Relaxed structures: amorphous Hf62Sr38 oxynitride with 20% N

A learned potential made each cell by melting and quenching, and DFT then relaxed it at 0 K.

A cell of the glass, with its volume free (Hf25N12O48Sr16), relaxed in r2SCAN+rVV10:
101
Lattice="11.3789 0 0 0 11.3789 0 0 0 11.3789" pbc="T T T"
O 3.899 0.125 0.493
O 5.264 5.834 0.577
O 4.146 8.296 0.559
O 6.531 3.503 0.805
N 10.354 10.998 0.84
Hf 10.788 1.821 1.003
Sr 5.984 1.116 1.297
O 1.265 7.278 1.278
O 9.626 7.558 1.27
Hf 11.306 9.033 1.277
N 1.878 9.837 1.278
Sr 8.874 4.38 1.406
Sr 6.651 7.512 1.464
O 1.383 1.301 1.592
Hf 4.745 4.195 1.628
O 7.076 10.285 1.631
O 0.25 3.652 1.727
O 3.901 2.315 2.038
N 2.771 4.769 1.961
Hf 2.907 8.229 2.404
Hf 2.855 0.044 2.483
O 9.5 2.025 2.483
Hf 0.94 5.733 2.53
Hf 1.999 2.939 2.664
O 7.823 5.947 2.867
O 4.84 8.333 3.22
O 10.687 8.934 3.207
O 4.76 11.29 3.156
O 10.475 5.652 3.355
Sr 9.389 11.14 3.434
Hf 6.174 9.852 3.51
N 5.182 4.53 3.624
Hf 9.301 7.355 3.613
O 7.874 8.759 3.555
O 2.461 9.777 3.698
N 2.174 6.848 3.815
O 2.462 1.414 4.084
O 1.365 4.222 4.199
O 7.172 0.192 4.306
Hf 7 4.968 4.446
Sr 10.408 3.096 4.512
Hf 3.369 5.08 4.461
Sr 5.087 1.981 4.581
O 8.008 3.36 4.941
N 11.032 0.653 5.227
O 7.701 6.657 5.325
Sr 0.39 9.639 5.291
O 10.256 7.422 5.486
Sr 3.554 8.749 5.464
O 5.813 9.614 5.631
O 3.309 3.357 5.669
Sr 0.949 6.188 6.017
O 3.615 6.203 6.063
Hf 7.089 11.058 6.172
Hf 2.087 1.709 6.267
O 6.162 4.637 6.381
O 2.591 11.031 6.463
N 8.922 10.571 6.739
O 6.403 1.459 6.791
Sr 5.75 6.946 6.791
Hf 8.98 6.826 6.908
Hf 10.438 0.696 7.099
O 0.446 2.471 7.11
Hf 7.563 3.362 7.116
O 1.588 8.35 7.199
O 9.071 4.888 7.324
O 7.572 8.136 7.739
O 9.129 2.159 7.782
Sr 3.775 4.365 7.878
O 3.081 1.959 8.016
O 0.233 10.652 8.064
Hf 2.278 10.028 8.156
O 1.458 5.607 8.404
N 10.146 7.687 8.401
Hf 9.042 9.437 8.498
Sr 5.145 1.051 8.89
O 4.226 10.021 8.928
N 6.888 3.217 9.041
Sr 10.952 3.883 8.974
O 5.295 6.049 9.099
Hf 0.68 7.33 9.102
N 9.408 11.293 9.504
Hf 8.318 1.796 9.734
Sr 5.828 8.319 9.69
O 2.298 8.346 9.773
O 1.965 11.055 9.898
Hf 11.288 11.06 10.222
O 0.252 1.673 10.43
Hf 6.172 4.661 10.368
O 11.08 6.063 10.413
N 8.109 8.834 10.37
O 4.235 3.801 10.539
N 6.997 0.525 10.565
O 11.102 8.894 10.572
Sr 2.607 1.952 10.715
Hf 9.398 7.178 10.686
O 7.924 5.838 10.832
Sr 3.103 6.15 10.945
O 9.417 2.757 11.071
Hf 3.164 9.828 11.074
Hf 8.305 10.559 11.37

A cell of the glass, with its volume free (Hf25N12O47Sr15), relaxed in r2SCAN+rVV10:
99
Lattice="11.3996 0 0 0 11.3996 0 0 0 11.3996" pbc="T T T"
Sr 0.894 0.241 0.189
O 9.52 2.754 0.225
Hf 3.407 9.26 0.216
O 0.844 5.813 0.416
Hf 10.718 4.643 0.482
O 4.751 10.859 0.473
O 1.755 2.517 0.627
N 9.201 5.939 0.675
O 11.086 9.11 1
Sr 6.567 9.26 1.095
Hf 9.499 7.85 1.373
O 7.727 0.301 1.506
Sr 2.901 6.002 1.542
N 4.382 8.168 1.529
O 2.148 9.875 1.628
Sr 6.881 5.44 1.841
Sr 5.389 1.517 1.863
Hf 8.923 1.838 1.926
O 11.025 1.139 2.041
O 7.473 3.091 2.351
O 10.831 3.925 2.421
O 4.657 4.594 2.459
Hf 1.152 2.736 2.601
O 8.093 8.252 2.791
O 10.783 7.178 2.926
Hf 0.58 8.95 2.886
O 3.303 2.108 3.016
Hf 3.564 9.153 3.258
O 1.851 4.461 3.385
O 2.073 7.59 3.363
O 10.179 9.879 3.45
O 9.081 1.241 3.916
Hf 10.94 0.391 3.994
N 4.615 10.842 4.013
Hf 3.808 3.941 4.082
N 1.585 10.459 4.112
Hf 10.959 5.234 4.159
Sr 7.719 10.641 4.181
N 1.022 1.73 4.337
Hf 2.902 0.767 4.484
Hf 9.559 7.96 4.553
Sr 8.148 3.401 4.77
N 9.103 6.02 4.781
O 5.695 3.968 4.981
N 4.066 8.205 4.992
O 10.419 3.705 5.187
N 0.201 8.222 5.289
O 3.487 5.459 5.374
Hf 2.213 7.015 5.443
O 0.746 5.605 5.803
Sr 5.749 6.435 5.794
O 8.232 8.745 5.841
N 3.513 2.243 5.909
O 10.645 11.01 5.896
Hf 0.932 9.906 6.038
Hf 4.778 9.852 5.957
Sr 0.901 3.199 6.447
O 6.633 10.777 6.418
O 7.155 2.381 6.68
Hf 5.276 3.095 6.765
N 3.064 10.539 6.802
O 1.099 0.913 7.2
Sr 9.656 5.621 7.265
O 5.589 8.476 7.293
O 2.438 7.659 7.455
Hf 3.01 1.145 7.694
O 10.103 2.206 7.69
Hf 7.473 9.114 7.651
O 5.401 4.74 7.83
Hf 10.704 0.326 7.888
Hf 7.138 0.796 7.873
O 8.847 10.724 8.079
N 5.129 1.38 8.225
O 0.623 9.908 8.167
O 7.728 7.233 8.294
Hf 2.599 9.339 8.559
O 2.461 2.859 8.716
Sr 5.043 6.791 9.223
O 8.607 4.485 9.254
O 10.375 6.708 9.271
O 6.576 10.608 9.268
O 7.856 1.723 9.544
Sr 1.317 5.934 9.46
O 2.837 0.013 9.561
Hf 9.676 2.818 9.568
O 4.331 9.319 9.701
Hf 4.866 0.069 9.936
O 10.647 0.602 9.898
Sr 6.378 3.683 9.888
O 11.29 3.958 9.969
Sr 10.934 8.807 9.994
Hf 8.444 6.554 10.17
O 1.978 8.408 10.313
Hf 3 3.111 10.575
O 3.482 4.981 10.561
Sr 8.569 11.059 10.662
O 6.587 5.931 10.816
O 4.671 2.053 10.927
N 8.534 8.487 11.041

A cell of the glass, with its volume free (Hf26N12O50Sr16), relaxed in r2SCAN+rVV10:
104
Lattice="11.5699 0 0 0 11.5699 0 0 0 11.5699" pbc="T T T"
O 5.656 11.033 0.273
O 0.657 0.655 0.393
O 5.767 2.368 0.515
Sr 1.538 5.805 0.483
Hf 7.554 10.361 0.522
Hf 7.385 7.152 0.679
O 10.701 7.353 0.746
Sr 4.209 8.852 0.72
Hf 10.022 5.333 0.858
N 3.243 1.261 1.089
O 3.319 4.481 1.163
O 8.658 0.218 1.382
O 9.505 3.359 1.463
N 8.313 8.771 1.64
Hf 5.223 0.881 1.711
Sr 6.996 3.813 1.949
O 8.328 5.87 1.899
Hf 1.65 0.286 2.133
N 11.552 4.987 2.181
N 0.165 10.006 2.169
O 5.959 7.667 2.291
Hf 10.298 8.606 2.336
O 2.947 10.147 2.392
Hf 3.275 3.183 2.602
O 1.162 2.25 2.722
O 2.162 6.99 2.726
O 6.563 10.656 2.703
Hf 10.942 3.16 2.872
O 6.755 1.711 2.975
Hf 1.606 8.827 3.204
Hf 8.206 0.396 3.313
O 5.007 3.947 3.342
Hf 7.18 8.847 3.412
O 4.032 1.342 3.525
O 10.06 1.296 3.526
O 2.307 4.314 3.944
Hf 0.814 5.741 3.935
Sr 4.205 6.123 3.913
N 11.283 7.699 3.977
N 9.183 10.004 4.026
O 1.292 0.047 4.176
Hf 10.956 11.314 4.618
O 11.041 4.134 4.653
O 8.106 7.421 4.91
Sr 3.622 11.004 4.939
O 2.335 9.003 5.016
Sr 5.712 2.346 5.127
O 6.153 9.341 5.185
Sr 1.3 2.348 5.347
O 7.764 0.718 5.352
Hf 9.777 8.561 5.499
N 1.889 6.271 5.795
O 5.489 6.373 5.937
Sr 9.307 5.27 5.973
O 11.338 9.803 5.974
O 10.925 0.949 6.138
Hf 1.095 8.096 6.341
Hf 6.917 10.88 6.433
O 7.315 3.834 6.54
Hf 6.787 7.757 6.515
O 5.22 0.222 6.606
O 10.724 7.269 6.776
O 8.45 9.239 6.926
O 2.416 0.817 7.005
N 4.085 3.756 6.998
Hf 2.578 5.249 7.341
Sr 9.124 1.96 7.393
O 1.341 3.624 7.384
Hf 5.816 4.878 7.359
N 1.866 8.804 8.042
O 6.142 9.103 7.951
Sr 0.38 11.206 7.991
Hf 3.077 2.318 8.08
N 7.25 6.445 8.103
O 7.764 11.561 8.112
O 9.928 4.597 8.219
O 4.144 6.229 8.547
Sr 3.912 10.598 8.46
O 1.441 5.912 8.979
O 11.085 1.863 9.085
Hf 8.372 9.803 9.074
Hf 0.254 3.664 9.165
O 6.243 4.061 9.182
Sr 10.657 6.953 9.228
Hf 8.199 4.64 9.338
O 10.276 9.424 9.281
Hf 2.68 7.592 9.362
O 4.119 1.315 9.478
Hf 5.974 7.562 9.498
Sr 6.517 1.388 9.938
O 8.469 2.788 9.857
N 2.116 3.046 9.872
O 4.328 8.66 9.887
O 1.993 11.106 9.888
O 8.432 11.214 10.502
N 7.359 8.665 10.585
Hf 2.333 1.23 10.835
Sr 4.455 4.138 10.755
O 11.112 4.706 10.788
O 8.556 5.869 10.865
Sr 0.368 9.775 11.142
O 5.726 6.478 11.221
O 2.026 7.993 11.183
Sr 9.921 1.523 11.317

A cell of the glass, with its volume free (Hf25N12O48Sr16), relaxed in r2SCAN+rVV10:
101
Lattice="11.5484 0 0 0 11.5484 0 0 0 11.5484" pbc="T T T"
Hf 7.773 0.579 0.13
O 10.987 5.111 0.204
O 3.973 8.879 0.193
O 3.912 6.18 0.538
Hf 1.983 9.547 0.6
Hf 5.013 10.68 0.668
N 0.369 10.831 0.725
O 8.41 5.747 0.891
O 3.082 2.423 1.11
O 5.993 3.759 1.085
Hf 1.655 1.066 1.214
Sr 2.196 4.703 1.222
N 6.144 0.662 1.32
Sr 8.169 8.254 1.34
O 8.818 10.755 1.42
O 3.085 11.11 1.39
Hf 4.003 7.575 1.84
N 1.932 8.067 1.976
O 10.292 3.287 2.059
Hf 6.911 5.102 2.09
Hf 10.169 5.501 2.087
O 6.053 6.888 2.198
O 10.31 7.455 2.185
Hf 10.619 10.923 2.294
O 5.39 9.396 2.431
N 0.533 0.98 2.913
Sr 4.764 2.402 2.873
O 0.53 5.551 2.883
Sr 7.182 11.061 3.258
O 8.609 5.126 3.456
Hf 0.375 7.617 3.526
Hf 10.617 2.105 3.612
O 11.099 9.58 3.575
O 9.324 0.655 3.673
O 3.271 4.341 3.687
O 6.064 4.34 3.827
O 7.941 8.086 3.779
O 4.134 7.1 3.969
Hf 6.002 8.129 4.137
O 6.153 1.113 4.638
Sr 1.588 10.733 4.58
Hf 4.579 5.234 4.828
Sr 1.224 4.545 5.013
Hf 8.815 6.667 5.026
Sr 7.643 3.075 5.14
N 10.764 6.52 5.106
O 1.392 8.293 5.142
O 3.506 1.49 5.383
O 10.753 2.934 5.378
N 6.219 9.725 5.427
Hf 4.954 11.379 5.725
O 11.311 0.023 5.851
N 5.968 6.848 5.967
O 3.305 10.32 6.129
Sr 9.029 10.763 6.091
O 8.227 5.177 6.303
O 5.603 3.856 6.394
O 3.192 5.074 6.413
Sr 3.381 7.948 6.359
O 8.708 8.271 6.47
Hf 4.233 2.452 6.912
Hf 11.275 1.529 7.039
Sr 11.196 8.179 7.004
Hf 6.746 8.514 7.145
Sr 10.357 4.696 7.329
O 0.844 3.278 7.382
N 5.139 0.735 7.516
O 9.285 1.522 7.472
Hf 6.584 5.359 7.548
O 7.644 10.215 8.131
O 5.172 9.279 8.317
Hf 3.072 5.117 8.501
Sr 2.884 10.748 8.484
N 0.833 0.742 8.613
O 3.265 2.759 8.613
O 10.836 6.523 8.618
O 7.038 7.025 8.617
O 2.797 7.068 8.623
O 7.825 4.076 8.689
O 10.577 9.921 8.734
O 5.006 5.099 8.94
Hf 5.976 11.189 9.074
Hf 8.563 2.328 9.215
Hf 1.272 2.786 9.353
O 10.51 3.24 9.468
Hf 8.857 9.782 9.697
N 6.968 1.257 9.833
N 1.87 4.594 10.043
Sr 4.888 7.395 10.023
Sr 8.954 5.987 10.084
Hf 0.012 11.188 10.116
O 1.442 9.607 10.169
Sr 0.789 6.874 10.3
O 4.414 11.407 10.37
O 9.53 11.538 10.44
O 9.163 8.219 10.737
Sr 4.912 2.712 10.817
O 6.897 10.241 10.915
N 0.582 1.849 11.195
O 8.789 2.383 11.366
Hf 10.62 3.146 11.536
